Relaxed surfaces of Ba4In6O13 (Iba2)

Miller indices refer to the conventional cell with roughly a = 12.0 Å, b = 21.4 Å, c = 5.9 Å. A slab's termination, or an adsorbate's site, needn't be the most stable one. Unless it was free, the lattice is the bulk crystal's, which may come from another functional.

A (100) slab (16 Ba, 24 In and 52 O atoms), relaxed in r2SCAN:
92
Lattice="5.8215 0 0 0 21.0094 0 0 0 27.6801" pbc="T T F"
O 1.185 5.168 8.205
O 4.117 15.915 8.21
O 1.667 20.312 8.646
O 0.887 9.747 8.734
O 3.816 11.313 8.726
Ba 2.987 13.856 9.113
Ba 0.041 7.258 9.185
In 2.879 9.582 9.211
In 5.809 11.515 9.212
O 0.29 13.52 9.234
O 3.164 7.557 9.255
In 2.78 5.392 9.365
In 5.702 15.756 9.42
Ba 2.945 17.871 9.39
Ba 0.009 3.288 9.491
In 2.629 0.792 9.66
O 3.138 2.728 9.66
O 5.726 18.044 9.848
In 0.054 20.054 9.934
O 4.479 5.258 10.498
O 1.644 15.788 10.492
O 3.882 20.386 10.641
O 0.722 0.917 10.698
O 1.541 5.467 11.074
O 4.498 15.446 11.115
O 3.447 9.791 11.273
O 0.54 11.232 11.281
O 5.765 7.745 12.234
In 5.722 5.424 12.334
In 5.375 9.732 12.313
In 2.461 11.269 12.339
In 2.836 15.605 12.292
Ba 2.872 3.512 12.356
Ba 2.75 7.371 12.353
O 2.853 13.249 12.394
Ba 5.709 13.651 12.399
Ba 5.774 17.471 12.442
O 2.989 17.938 12.377
O 5.797 3.182 12.466
In 5.749 1.098 12.64
In 2.935 19.981 12.63
O 0.747 20.052 12.863
O 3.603 0.986 12.978
O 4.108 5.549 13.625
O 1.279 15.544 13.657
O 1.155 10.445 13.829
O 4.066 10.445 13.851
O 4.189 15.544 14.023
O 1.197 5.549 14.055
O 0.693 0.986 14.702
O 3.657 20.052 14.817
In 2.838 1.098 15.04
In 0.025 19.981 15.05
O 2.886 3.182 15.214
Ba 2.863 17.471 15.238
Ba 5.783 3.512 15.324
In 2.811 5.424 15.346
Ba 5.66 7.371 15.327
In 5.372 11.269 15.342
O 5.764 13.249 15.286
Ba 2.798 13.651 15.282
O 0.079 17.938 15.303
O 2.854 7.745 15.446
In 2.464 9.732 15.367
In 5.747 15.605 15.388
O 0.537 9.791 16.407
O 3.451 11.232 16.399
O 4.452 5.467 16.606
O 1.588 15.446 16.565
O 3.632 0.917 16.982
O 0.971 20.386 17.04
O 1.569 5.258 17.182
O 4.555 15.788 17.188
In 2.965 20.054 17.746
O 2.816 18.044 17.833
In 5.539 0.792 18.02
O 0.227 2.728 18.02
Ba 2.92 3.288 18.189
In 5.691 5.392 18.316
In 2.791 15.756 18.26
Ba 0.035 17.871 18.29
O 0.253 7.557 18.425
O 3.201 13.52 18.446
Ba 2.951 7.258 18.495
In 5.79 9.582 18.469
In 2.898 11.515 18.468
Ba 0.076 13.856 18.567
O 3.797 9.747 18.946
O 0.905 11.313 18.954
O 4.578 20.312 19.034
O 4.096 5.168 19.475
O 1.206 15.915 19.47

A (100) slab (16 Ba, 24 In and 52 O atoms), relaxed in r2SCAN with the first 38 atoms held:
92
Lattice="5.8215 0 0 0 21.0094 0 0 0 27.7622" pbc="T T F"
Ba 2.885 7.23 12.321
O 0.026 7.733 12.31
O 2.937 13.276 12.31
Ba 5.795 13.78 12.321
Ba 2.926 3.441 12.415
In 0.007 5.314 12.408
In 5.467 9.732 12.356
In 2.556 11.277 12.356
In 2.918 15.696 12.408
Ba 0.015 17.569 12.415
O 0.124 3.052 12.491
O 3.035 17.957 12.491
In 0.001 1.001 12.621
In 2.912 20.008 12.621
O 3.685 0.956 12.962
O 0.774 20.053 12.962
O 4.334 5.454 13.84
O 1.423 15.555 13.84
O 1.423 5.454 13.922
O 1.24 10.505 13.881
O 4.151 10.505 13.881
O 4.334 15.555 13.922
O 0.774 0.956 14.8
O 3.685 20.053 14.8
In 2.912 1.001 15.141
In 0.001 20.008 15.141
O 3.035 3.052 15.271
Ba 0.015 3.441 15.347
Ba 2.926 17.569 15.347
O 0.124 17.957 15.271
In 2.918 5.314 15.354
Ba 5.795 7.23 15.441
In 2.556 9.732 15.406
In 5.467 11.277 15.406
Ba 2.885 13.78 15.441
In 0.007 15.696 15.354
O 2.937 7.733 15.452
O 0.026 13.276 15.452
O 4.646 5.177 8.184
O 4.088 15.895 8.223
O 1.622 20.347 8.493
O 0.824 9.747 8.755
O 3.758 11.313 8.845
Ba 5.782 7.255 9.296
In 2.796 9.587 9.319
In 5.766 11.514 9.271
O 0.246 13.53 9.347
Ba 2.973 13.854 9.294
In 3.059 5.353 9.368
O 2.977 7.546 9.418
In 5.697 15.774 9.415
Ba 2.922 17.819 9.394
Ba 5.719 3.287 9.521
In 2.58 0.76 9.609
O 3.092 2.695 9.709
In 5.803 20.052 9.728
O 5.767 18.044 9.785
O 0.684 0.808 10.646
O 1.366 5.283 10.559
O 1.58 15.812 10.632
O 3.827 20.325 10.554
O 4.299 5.281 11.055
O 4.465 15.57 11.085
O 3.505 9.727 11.344
O 0.614 11.231 11.303
O 0.594 9.727 16.418
O 3.524 11.231 16.459
O 1.388 5.281 16.707
O 1.555 15.57 16.677
O 3.594 0.808 17.116
O 4.49 15.812 17.13
O 4.277 5.283 17.203
O 0.917 20.325 17.208
O 2.856 18.044 17.978
In 2.892 20.052 18.034
O 0.181 2.695 18.054
In 5.491 0.76 18.154
Ba 2.808 3.287 18.241
O 0.067 7.546 18.344
In 2.787 15.774 18.347
In 0.148 5.353 18.394
In 5.707 9.587 18.443
O 3.157 13.53 18.415
Ba 0.012 17.819 18.368
Ba 2.871 7.255 18.466
In 2.856 11.514 18.491
Ba 0.062 13.854 18.468
O 0.847 11.313 18.918
O 3.735 9.747 19.007
O 4.533 20.347 19.27
O 1.178 15.895 19.539
O 1.735 5.177 19.578

A (211) slab (24 Ba, 36 In and 78 O atoms), relaxed in r2SCAN with the first 50 atoms held:
138
Lattice="12.4139 0 0 -3.9994 14.3489 0 0 0 27.9364" pbc="T T F"
Ba -1.853 9.637 11.879
Ba 6.459 2.356 12.004
Ba 8.386 5.967 11.982
Ba 0.374 13.138 11.979
O 9.007 3.297 12.326
O -1.459 6.894 12.299
O 0.902 10.412 12.349
O 4.273 3.801 12.429
O 3.09 13.869 12.378
Ba 9.7 0.5 12.647
Ba -0.767 4.166 12.682
O 5.888 7.085 12.658
Ba 1.318 7.733 12.708
Ba 3.526 11.18 12.75
O 0.085 0.247 12.869
O 7.34 11.261 13.202
In -3.382 12.6 13.226
O 1.775 3.744 13.32
In 6.891 8.969 13.281
In 3.087 2.066 13.393
In 4.975 5.406 13.702
O -1.579 11.889 13.85
O 4.789 1.059 13.967
O 8.649 8.208 13.968
O 6.802 4.543 14.097
O 3.337 6.712 14.097
O -0.737 8.901 14.282
O 7.811 1.526 14.36
In 8.728 3.387 14.397
O 9.782 5.189 14.402
In -1.675 7.048 14.357
O 5.321 9.779 14.411
In 0.417 10.622 14.373
O 1.474 12.423 14.378
In 2.636 14.162 14.381
O 10.826 2.253 14.813
O 0.306 6.05 14.821
O 4.641 12.921 14.931
In -0.007 0.979 14.966
In 2.075 5.021 15.044
O 2.319 9.533 14.951
In 6.265 11.697 15.021
O 2.017 1.476 15.195
O 8.023 13.223 15.241
In 3.963 8.362 15.353
O 4.076 4.757 15.731
Ba -0.488 13.56 15.958
Ba 5.738 2.713 16.057
Ba 7.824 6.28 16.083
Ba -2.663 9.891 16.061
Ba -1.024 9.095 7.995
Ba 1.09 12.816 8.048
Ba 7.088 2.054 8.151
O 9.73 2.628 8.188
O -0.307 6.612 8.199
O 1.604 9.923 8.158
O 3.697 13.506 8.176
Ba -0.345 3.898 8.603
O -0.94 14.242 8.582
Ba 10.288 0.193 8.686
O 4.753 3.256 8.68
Ba 4.285 10.926 8.73
Ba 2.052 7.224 8.848
O 7.05 10.546 8.822
O 6.12 7.113 9.325
In 7.579 8.633 9.396
In 5.538 4.973 9.538
O -0.769 11.38 9.528
In -2.213 12.861 9.539
O -3.767 14.157 9.504
In 3.644 1.636 9.596
O 9.533 8.191 9.71
O 5.524 0.63 9.898
O 1.914 2.881 9.982
O 7.297 4.09 10.036
In 9.366 3.135 10.234
O 10.383 4.929 10.242
In -1.03 6.697 10.228
In 1.247 10.208 10.24
O 8.463 1.203 10.315
O 0.064 8.512 10.274
O 2.31 11.974 10.254
In 3.371 13.789 10.294
O 3.883 5.901 10.4
O 11.352 2.197 10.736
O 3.301 9.042 10.657
O 5.396 12.559 10.668
O 0.964 5.69 10.814
In 7.092 11.413 10.842
In 0.717 1.214 11.008
In 4.873 7.759 10.99
O -3.295 11.856 11.149
O 6.572 9.319 11.215
In 2.536 4.436 11.329
O 2.754 0.888 11.599
O 6.271 0.042 16.428
O 10.33 7.246 16.393
O 5.63 7.591 16.423
O 0.016 10.838 16.391
O 8.332 3.435 16.453
Ba 8.981 0.798 16.707
Ba 10.978 4.458 16.731
O 1.261 4.041 16.762
Ba 0.524 8.093 16.803
Ba 2.658 11.562 16.79
O 6.913 11.491 17.03
O 0.239 0.834 17.188
O 3.012 7.514 17.155
In 1.98 2.16 17.311
In 8.472 12.995 17.392
In 4.462 5.966 17.648
O -2.144 12.132 17.603
O 3.856 1.628 17.84
O 8.255 8.43 17.935
O 6.049 4.598 18.132
In 6.301 8.664 18.181
In -0.337 11.016 18.446
O 3.982 13.297 18.44
In 6.106 0.014 18.497
In 8.043 3.708 18.505
O 9.076 5.514 18.493
In 10.082 7.344 18.503
O -1.362 9.212 18.491
O 0.777 12.802 18.48
O 9.923 2.492 18.574
O -0.342 6.165 18.576
O 4.914 10.231 18.574
In 5.639 12.179 18.607
O 1.665 9.863 18.684
In 1.154 4.838 18.782
O 6.773 1.937 18.89
In 3.298 8.751 18.909
O 7.121 13.68 18.922
In 11.606 1.474 18.951
O 3.138 4.999 19.048
O 0.846 2.721 19.217
O 4.899 7.522 19.274
Ba 4.617 3.122 19.748

A (001) slab (32 Ba, 48 In and 104 O atoms), relaxed in r2SCAN with the first 78 atoms held:
184
Lattice="11.8801 0 0 0 21.0094 0 0 0 27.6261" pbc="T T F"
In 10.355 0.773 12.127
In 4.415 9.732 12.127
In 7.465 11.277 12.127
In 1.525 20.237 12.127
In 4.68 1.001 12.483
O 10.309 2.772 12.507
Ba 1.56 3.275 12.455
Ba 7.406 3.441 12.496
In 10.407 5.191 12.488
In 4.467 5.314 12.488
Ba 1.466 7.064 12.496
Ba 7.5 7.23 12.455
O 4.369 7.733 12.507
In 10.62 9.503 12.483
In 1.26 11.506 12.483
O 7.511 13.276 12.507
Ba 4.38 13.78 12.455
Ba 10.414 13.945 12.496
In 7.413 15.696 12.488
In 1.473 15.818 12.488
Ba 4.474 17.569 12.496
Ba 10.32 17.734 12.455
O 1.571 18.238 12.507
In 7.2 20.008 12.483
O 4.55 3.052 12.605
O 10.49 7.453 12.605
O 1.39 13.557 12.605
O 7.33 17.957 12.605
O 2.608 0.738 13.097
O 8.548 9.767 13.097
O 3.332 11.243 13.097
O 9.272 20.271 13.097
O 6.859 0.956 13.255
O 0.919 9.549 13.255
O 10.961 11.461 13.255
O 5.021 20.053 13.255
O 0 0 13.722
O 5.94 10.505 13.722
O 0.041 5.051 13.905
O 5.981 5.454 13.905
O 5.899 15.555 13.905
O 11.839 15.959 13.905
O 8.92 5.193 13.953
O 2.98 5.312 13.953
O 8.901 15.697 13.953
O 2.961 15.817 13.953
In 1.525 0.773 15.037
In 7.465 9.732 15.037
In 4.415 11.277 15.037
In 10.355 20.237 15.037
In 7.2 1.001 15.393
O 1.571 2.772 15.418
Ba 10.32 3.275 15.366
Ba 4.474 3.441 15.407
In 1.473 5.191 15.399
In 7.413 5.314 15.399
Ba 10.414 7.064 15.407
Ba 4.38 7.23 15.366
O 7.511 7.733 15.418
In 1.26 9.503 15.393
In 10.62 11.506 15.393
O 4.369 13.276 15.418
Ba 7.5 13.78 15.366
Ba 1.466 13.945 15.407
In 4.467 15.696 15.399
In 10.407 15.818 15.399
Ba 7.406 17.569 15.407
Ba 1.56 17.734 15.366
O 10.309 18.238 15.418
In 4.68 20.008 15.393
O 7.33 3.052 15.516
O 1.39 7.453 15.516
O 10.49 13.557 15.516
O 4.55 17.957 15.516
O 9.272 0.738 16.007
O 3.332 9.767 16.007
O 8.548 11.243 16.007
O 2.608 20.271 16.007
O 0 0 8.01
O 5.94 10.505 8.01
O 9.046 5.207 8.208
O 3.106 5.298 8.208
O 8.774 15.712 8.208
O 2.834 15.802 8.208
In 1.326 0.838 9.306
In 7.266 9.667 9.306
In 4.614 11.342 9.306
In 10.554 20.172 9.306
Ba 10.122 3.277 9.42
Ba 4.181 7.228 9.42
Ba 7.699 13.781 9.42
Ba 1.759 17.733 9.42
Ba 4.406 3.433 9.531
In 1.572 5.129 9.47
In 7.512 5.375 9.47
Ba 10.346 7.072 9.531
Ba 1.534 13.937 9.531
In 4.368 15.634 9.47
In 10.308 15.88 9.47
Ba 7.474 17.577 9.531
O 1.692 2.774 9.665
O 7.3 3 9.655
O 1.36 7.504 9.655
O 7.632 7.731 9.665
O 4.248 13.279 9.665
O 10.52 13.505 9.655
O 4.58 18.009 9.655
O 10.188 18.235 9.665
In 7.225 1.026 9.954
In 1.285 9.479 9.954
In 10.595 11.53 9.954
In 4.655 19.984 9.954
O 9.309 0.683 10.114
O 3.369 9.822 10.114
O 8.511 11.188 10.114
O 2.571 20.326 10.114
O 5.03 0.976 10.305
O 10.97 9.529 10.305
O 0.91 11.481 10.305
O 6.85 20.034 10.305
O 11.734 5.047 10.576
O 5.794 5.457 10.576
O 6.086 15.552 10.576
O 0.146 15.962 10.576
O 0 0 10.862
O 5.94 10.505 10.862
O 2.949 5.229 11.062
O 8.889 5.276 11.062
O 2.991 15.734 11.062
O 8.931 15.78 11.062
O 4.918 1.035 15.603
O 10.858 9.469 15.603
O 1.022 11.54 15.603
O 6.962 19.974 15.603
O 11.775 4.985 16.661
O 5.835 5.52 16.661
O 6.045 15.489 16.661
O 0.105 16.025 16.661
O 0 0 16.761
O 5.94 10.505 16.761
O 2.855 5.239 17.129
O 8.795 5.265 17.129
O 3.085 15.744 17.129
O 9.025 15.77 17.129
O 6.881 1.016 17.809
O 0.941 9.489 17.809
O 10.939 11.521 17.809
O 4.999 19.993 17.809
In 10.138 0.799 17.913
In 4.664 1.039 17.876
In 10.604 9.465 17.876
In 4.198 9.706 17.913
In 7.682 11.304 17.913
In 1.276 11.544 17.876
In 7.217 19.97 17.876
In 1.742 20.211 17.913
O 10.375 2.783 18.128
O 4.596 3.092 18.092
O 10.536 7.413 18.092
O 4.435 7.722 18.128
O 7.445 13.288 18.128
O 1.344 13.597 18.092
O 7.284 17.917 18.092
O 1.505 18.227 18.128
Ba 1.398 3.147 18.3
In 10.525 5.236 18.315
In 4.585 5.269 18.315
Ba 7.338 7.358 18.3
Ba 4.543 13.652 18.3
In 7.295 15.74 18.315
In 1.355 15.774 18.315
Ba 10.483 17.862 18.3
Ba 7.379 3.401 18.437
Ba 1.439 7.103 18.437
Ba 10.441 13.906 18.437
Ba 4.501 17.608 18.437
O 2.642 0.85 18.609
O 8.582 9.655 18.609
O 3.298 11.355 18.609
O 9.238 20.16 18.609
O 0.206 5.091 19.56
O 6.147 5.414 19.56
O 5.734 15.595 19.56
O 11.674 15.919 19.56
